Relaxed surfaces of YMg4Al7C8 (P3m1)

Miller indices refer to the conventional cell with roughly a = 6.8 Å, c = 5.9 Å. A slab's termination, or an adsorbate's site, needn't be the most stable one. Unless it was free, the lattice is the bulk crystal's, which may come from another functional.

A (0001) slab (14 Al, 16 C, 8 Mg and 2 Y atoms), relaxed in r2SCAN with the first 16 atoms held:
40
Lattice="6.8609 0 0 -3.4305 5.9417 0 0 0 25.4441" pbc="T T F"
C 0 3.961 11.255
C 1.72 0.993 11.393
C 5.141 0.993 11.393
C 3.43 3.956 11.393
Al 3.43 1.981 11.836
Al 0 2.042 11.89
Al -1.662 4.921 11.89
Al 1.662 4.921 11.89
Al 1.733 1.001 13.554
Al 5.127 1.001 13.554
Al 3.43 3.94 13.554
Mg 0 3.961 13.672
C 0 1.894 14.045
C 3.43 1.981 14.043
C -1.79 4.995 14.045
C 1.79 4.995 14.045
Mg 0 3.961 7.403
Al 1.713 0.989 7.682
Al 5.147 0.989 7.682
Al 3.43 3.963 7.682
C 3.43 1.981 7.967
C 0 1.92 8.194
C -1.768 4.982 8.194
C 1.768 4.982 8.194
Mg -1.571 3.054 9.632
Mg 1.571 3.054 9.632
Mg 0 5.776 9.632
Y 0 0 9.766
Y 0 0 15.602
Mg 3.43 0.042 15.631
Mg 1.752 2.95 15.631
Mg 5.109 2.95 15.631
C 1.721 0.994 17.336
C 5.139 0.994 17.336
C 3.43 3.954 17.336
C 0 3.961 17.379
Al 0 2.012 17.749
Al 3.43 1.981 17.734
Al -1.688 4.936 17.749
Al 1.688 4.936 17.749

A (11-20) slab (21 Al, 24 C, 12 Mg and 3 Y atoms), relaxed in r2SCAN:
60
Lattice="5.9039 0 0 0 11.8834 0 0 0 25.6982" pbc="T T F"
Al 3.631 4.921 7.757
C 4.138 6.779 7.762
Al 2.21 6.877 7.782
C 1.657 4.903 7.856
Mg 0.307 3.159 7.994
Mg 3.607 1.779 9.136
Y 5.871 5.989 9.236
Al 3.952 8.043 9.239
C 4.326 3.864 9.317
C 1.694 7.971 9.394
C 1.415 1.993 9.485
C 4.243 10.001 9.53
Al 2.167 3.914 9.574
Al 2.256 9.832 9.551
Mg 5.86 11.802 9.668
Mg 5.71 2.838 10.972
C 4.392 6.929 10.996
Mg 5.895 8.897 11.033
C 4.248 0.99 11.145
Al 2.098 1.066 11.095
Al 2.232 7.012 11.114
C 1.574 10.92 11.12
C 1.758 5.021 11.182
Al 3.874 5 11.211
Al 3.756 10.944 11.173
Y 5.885 0.004 12.849
C 1.654 1.978 12.849
Al 3.773 2.028 12.849
C 4.351 3.945 12.849
Al 2.042 3.965 12.849
Mg 0.197 6.037 12.849
C 1.582 7.908 12.849
Mg 3.992 7.921 12.849
Al 2.118 9.796 12.849
C 4.236 10.031 12.849
C 1.758 5.021 14.517
Al 3.874 5 14.487
Al 3.756 10.944 14.525
C 4.248 0.99 14.554
Al 2.098 1.066 14.603
Al 2.232 7.012 14.584
C 1.574 10.92 14.578
Mg 5.71 2.838 14.726
C 4.392 6.929 14.702
Mg 5.895 8.897 14.666
Mg 5.86 11.802 16.031
Al 2.167 3.914 16.124
Al 2.256 9.832 16.147
C 1.415 1.993 16.213
C 4.243 10.001 16.168
C 1.694 7.971 16.304
C 4.326 3.864 16.381
Y 5.871 5.989 16.463
Al 3.952 8.043 16.459
Mg 3.607 1.779 16.563
Mg 0.307 3.159 17.704
C 1.657 4.903 17.842
Al 3.631 4.921 17.941
C 4.138 6.779 17.937
Al 2.21 6.877 17.916

A (0001) slab (14 Al, 16 C, 8 Mg and 2 Y atoms), relaxed in r2SCAN with the first 20 atoms held:
40
Lattice="6.8609 0 0 -3.4305 5.9417 0 0 0 27.0899" pbc="T T F"
Al 1.733 1.001 11.447
Al 5.127 1.001 11.447
Al 3.43 3.94 11.447
Mg 0 3.961 11.565
C 0 1.894 11.938
C 3.43 1.981 11.936
C -1.79 4.995 11.938
C 1.79 4.995 11.938
Y 0 0 13.536
Mg -1.701 2.979 13.554
Mg 1.701 2.979 13.554
Mg 0 5.926 13.554
C 0 3.961 15.052
C 1.72 0.993 15.191
C 5.141 0.993 15.191
C 3.43 3.956 15.191
Al 3.43 1.981 15.633
Al 0 2.042 15.688
Al -1.662 4.921 15.688
Al 1.662 4.921 15.688
Mg 3.43 0.126 7.932
Mg 1.825 2.908 7.932
Mg 5.036 2.908 7.932
C 0 3.961 8.968
C 1.772 1.023 9.3
C 5.089 1.023 9.3
C 3.43 3.895 9.3
Al 0 1.91 9.708
Al -1.776 4.987 9.708
Al 1.776 4.987 9.708
Al 3.43 1.981 9.865
Al 1.801 1.04 17.402
Al 5.06 1.04 17.402
Al 3.43 3.862 17.402
C 3.43 1.981 17.656
C 0 1.798 17.797
C -1.873 5.043 17.797
C 1.873 5.043 17.797
Mg 0 3.961 18.023
Y 0 0 19.239

A (20-21) slab (28 Al, 32 C, 16 Mg and 4 Y atoms), relaxed in r2SCAN with the first 38 atoms held:
80
Lattice="6.8609 0 0 3.4305 13.2185 0 0 0 25.0019" pbc="T T F"
Al 6.861 5.357 10.334
Al 5.092 12.001 10.386
Al 8.63 12.001 10.386
C 1.711 4.518 11.018
C 5.15 4.518 11.018
C 3.43 11.002 10.958
C 6.861 11.123 11.025
Y 3.43 2.593 11.161
Mg 6.861 2.602 11.183
Mg 5.132 9.222 11.162
Mg 8.59 9.222 11.162
C 1.79 0.741 11.289
C 5.071 0.741 11.289
C 6.861 7.329 11.326
C 3.43 7.292 11.405
Al 1.697 6.452 11.982
Al 5.164 6.452 11.982
Al 6.861 13.047 12.01
Mg 3.43 13.161 12.044
Al 1.662 4.056 13.04
Al 5.199 4.056 13.04
Al 6.861 10.631 12.988
Al 3.43 10.707 12.958
C 6.861 3.057 13.612
C 3.43 3.179 13.679
C 5.15 9.792 13.672
C 8.572 9.792 13.672
Mg 1.701 1.278 13.816
Mg 5.16 1.278 13.816
Y 3.43 7.867 13.815
Mg 6.861 7.876 13.837
C 1.79 6.014 13.943
C 5.071 6.014 13.943
C 6.861 12.602 13.98
C 3.43 12.565 14.058
Al 5.164 11.725 14.636
Al 8.558 11.725 14.636
Al 3.43 5.102 14.664
Al 6.861 0.137 7.88
Al 3.43 0.215 7.874
Al 5.128 6.73 7.914
Al 8.594 6.73 7.914
C 3.43 5.754 8.291
C 6.861 5.862 8.371
Y 6.861 10.436 8.363
C 5.153 12.507 8.353
C 8.569 12.507 8.353
Mg 1.736 3.859 8.492
Mg 5.125 3.859 8.492
C 5.224 8.681 8.624
C 8.498 8.681 8.624
Mg 3.43 10.392 8.595
C 3.43 2.045 8.685
C 6.861 2.04 8.681
Al 1.684 1.235 9.353
Al 5.177 1.235 9.353
Al 6.861 7.818 9.388
Mg 3.43 7.894 9.402
Al 3.43 5.436 10.311
Mg 6.861 5.212 14.77
Al 3.43 2.632 15.598
Al 6.861 2.675 15.568
Al 5.254 9.301 15.669
Al 8.468 9.301 15.669
C 1.721 1.817 16.234
C 5.14 1.817 16.234
C 6.861 8.294 16.227
C 3.43 8.479 16.262
Mg 6.861 13.208 16.375
Mg 5.167 6.699 16.487
Mg 8.555 6.699 16.487
C 3.43 4.584 16.641
C 5.106 11.254 16.619
C 8.616 11.254 16.619
Y 3.43 13.19 16.577
C 6.861 4.533 16.807
Al 1.722 3.719 17.11
Al 5.139 3.719 17.11
Al 3.43 10.312 17.063
Mg 6.861 10.332 17.456

A (10-11) slab (21 Al, 24 C, 12 Mg and 3 Y atoms), relaxed in r2SCAN with the first 26 atoms held:
60
Lattice="6.8609 0 0 3.4305 8.3762 0 0 0 27.84" pbc="T T F"
Al 6.861 1.262 11.743
Mg 3.43 1.36 11.812
Mg 3.43 4.155 11.838
Y 6.861 4.154 11.814
Al 3.43 7.037 11.906
Al 6.861 7.119 11.901
C 5.141 6.024 12.288
C 8.581 6.024 12.288
C 3.43 0.157 13.533
C 6.861 0.216 13.471
Al 5.127 7.553 13.815
Al 8.594 7.553 13.815
Mg 1.729 2.065 13.915
Mg 5.132 2.065 13.915
Al 5.092 4.946 14.06
Al 8.63 4.946 14.06
C 3.43 3.817 14.285
C 6.861 3.911 14.387
C 5.22 6.517 15.536
C 8.501 6.517 15.536
Al 6.861 5.423 15.931
Mg 3.43 5.521 16
Mg 3.43 8.316 16.026
Y 6.861 8.315 16.002
Al 6.861 2.822 16.094
Al 3.43 2.904 16.089
Mg 3.43 0.516 7.885
Al 3.43 3.135 7.933
Al 6.861 2.77 7.972
C 1.81 2.006 8.149
C 5.051 2.006 8.149
C 6.861 4.365 9.31
C 3.43 4.516 9.387
Al 1.745 3.431 9.701
Al 5.115 3.431 9.701
Mg 5.127 6.177 9.738
Mg 8.594 6.177 9.738
Al 1.659 0.755 9.812
Al 5.201 0.755 9.812
C 6.861 8.034 9.998
C 3.43 8.122 10.247
C 1.638 2.361 11.393
C 5.223 2.361 11.393
C 1.716 1.849 16.478
C 5.144 1.849 16.478
C 6.861 4.397 17.625
C 3.43 4.331 17.905
Al 1.622 3.364 18.061
Al 5.239 3.364 18.061
Mg 5.16 6.368 18.053
Mg 8.562 6.368 18.053
Al 1.615 0.708 18.19
Al 5.245 0.708 18.19
C 3.43 7.979 18.401
C 6.861 8.025 18.449
C 1.866 2.162 19.715
C 4.995 2.162 19.715
Al 3.43 0.992 19.873
Mg 6.861 1.336 20.218
Y 3.43 3.772 20.193
